Relaxed structures: Al0.75Ga0.25As0.5P0.5/AlAs0.3125P0.6875 on GaAs0.5P0.5(001)

Each layer is strained to the substrate's lattice, and an alloy is one quasirandom cell.

Bulk Al0.75Ga0.25As0.5P0.5, strained in its (001) plane (12 Al, 8 As, 4 Ga and 8 P atoms), relaxed in r2SCAN+rVV10:
32
Lattice="7.839 0 0 0 7.839 0 0 0 11.1425" pbc="T T T"
Al 0 0.052 0.646
Ga 3.921 0.005 0.697
Al 3.969 3.916 0.749
Al 7.792 3.871 0.698
As 1.942 0.017 2.115
As 5.898 0.009 2.113
As 1.946 3.904 2.113
P 5.896 3.903 2.117
Ga 5.878 2.001 3.53
Al 5.928 5.828 3.488
Al 1.908 5.877 3.53
Al 1.959 1.964 3.577
P 3.934 1.974 4.899
P 7.823 1.972 4.898
As 3.932 5.866 4.893
P 7.823 5.865 4.903
Al 7.788 0.003 6.221
Ga 3.966 0.047 6.268
Ga 3.926 3.874 6.308
Al 7.835 3.915 6.267
As 1.942 0.016 7.638
P 5.894 0.015 7.638
P 1.948 3.904 7.633
P 5.893 3.906 7.639
Al 1.916 2.009 9.049
Al 5.924 1.961 9.003
Al 1.961 5.831 9.005
Al 5.88 5.88 8.959
As 3.935 1.981 10.421
P 7.824 1.978 10.417
As 3.936 5.86 10.425
As 7.824 5.865 10.423

Bulk AlAs0.3125P0.6875, strained in its (001) plane (16 Al, 5 As and 11 P atoms), relaxed in r2SCAN+rVV10:
32
Lattice="7.839 0 0 0 7.839 0 0 0 11.011" pbc="T T T"
Al 3.967 0 0.641
Al 7.791 0.006 0.649
Al 3.922 3.919 0.666
Al 7.836 3.913 0.675
As 1.966 0.008 2.03
P 5.873 0.008 2.031
P 1.966 3.91 2.025
P 5.873 3.911 2.028
Al 2.002 2.002 3.439
Al 5.839 1.956 3.394
Al 1.962 5.836 3.403
Al 5.876 5.882 3.358
P 3.935 1.958 4.817
As 7.825 1.957 4.815
As 3.934 5.881 4.82
As 7.824 5.882 4.817
Al 3.922 0.041 6.232
Al 3.967 3.878 6.204
Al 7.791 3.917 6.241
Al 7.837 0.003 6.268
P 1.968 0.007 7.605
P 5.871 0.006 7.606
As 1.968 3.914 7.606
P 5.87 3.913 7.609
Al 1.96 1.919 9.003
Al 5.879 1.963 8.959
Al 1.965 5.921 8.995
Al 5.873 5.876 8.951
P 3.934 1.961 10.323
P 7.824 1.961 10.323
P 3.934 5.878 10.322
P 7.824 5.878 10.323

A superlattice of the two layers (42 Al, 21 As, 6 Ga and 27 P atoms), relaxed in r2SCAN:
96
Lattice="7.839 0 0 0 7.839 0 0 0 33.232" pbc="T T T"
Al 0 0.018 0.695
Ga 3.921 0.04 0.679
Al 3.968 3.876 0.733
Al 7.791 3.903 0.754
As 1.96 0.019 2.129
As 5.88 0.011 2.127
As 1.964 3.902 2.13
P 5.876 3.901 2.133
Ga 5.875 2.001 3.545
Al 5.909 5.829 3.5
Al 1.925 5.877 3.541
Al 1.959 1.963 3.591
P 3.932 1.973 4.914
P 7.823 1.972 4.907
As 3.931 5.866 4.918
P 7.822 5.865 4.895
Al 7.79 0 6.224
Ga 3.967 0.049 6.283
Ga 3.924 3.871 6.322
Al 7.834 3.918 6.268
As 1.94 0.014 7.644
P 5.898 0.014 7.643
P 1.943 3.903 7.638
P 5.895 3.906 7.643
Al 1.915 2.008 9.049
Al 5.923 1.961 9.004
Al 1.96 5.829 9.006
Al 5.88 5.879 8.961
As 3.934 1.98 10.42
P 7.824 1.978 10.414
As 3.936 5.86 10.423
As 7.824 5.865 10.421
Ga 3.921 0.003 11.838
Al 0.001 0.053 11.781
Al 7.792 3.87 11.832
Al 3.969 3.917 11.889
As 5.903 0.008 13.249
As 1.942 3.905 13.246
As 1.937 0.016 13.252
P 5.9 3.904 13.25
Al 5.936 5.827 14.623
Al 1.959 1.965 14.709
Ga 5.882 2.002 14.662
Al 1.901 5.875 14.663
P 3.935 1.977 16.028
P 7.825 1.975 16.034
As 3.933 5.862 16.01
P 7.824 5.861 16.054
Al 3.968 0.037 17.374
Al 7.791 0.013 17.364
Al 3.925 3.882 17.431
Al 7.834 3.904 17.418
As 1.961 0.018 18.753
P 5.879 0.017 18.757
P 1.961 3.9 18.772
P 5.879 3.903 18.777
Al 5.846 1.952 20.137
Al 1.962 5.841 20.127
Al 5.876 5.887 20.085
Al 1.996 1.997 20.181
P 3.935 1.955 21.548
As 3.933 5.885 21.544
As 7.825 5.885 21.542
As 7.826 1.955 21.557
Al 3.968 3.88 22.928
Al 3.922 0.04 22.958
Al 7.838 -0.001 22.998
Al 7.791 3.922 22.967
P 1.969 0.006 24.33
P 5.871 0.006 24.329
As 1.969 3.916 24.329
P 5.87 3.915 24.333
Al 1.96 1.92 25.722
Al 5.879 1.962 25.679
Al 1.965 5.922 25.715
Al 5.873 5.878 25.672
P 3.933 1.959 27.04
P 7.825 1.959 27.041
P 3.933 5.882 27.038
P 7.825 5.882 27.042
Al 7.792 0.007 28.382
Al 3.922 3.922 28.382
Al 7.836 3.914 28.395
Al 3.965 7.838 28.371
P 1.969 3.913 29.737
P 5.87 3.914 29.739
As 1.967 0.007 29.763
P 5.871 0.008 29.762
Al 5.83 1.967 31.11
Al 1.96 5.826 31.126
Al 5.877 5.874 31.08
Al 2.011 2.013 31.154
P 3.935 1.98 32.536
As 7.826 1.982 32.509
As 3.935 5.856 32.539
As 7.822 5.86 32.54
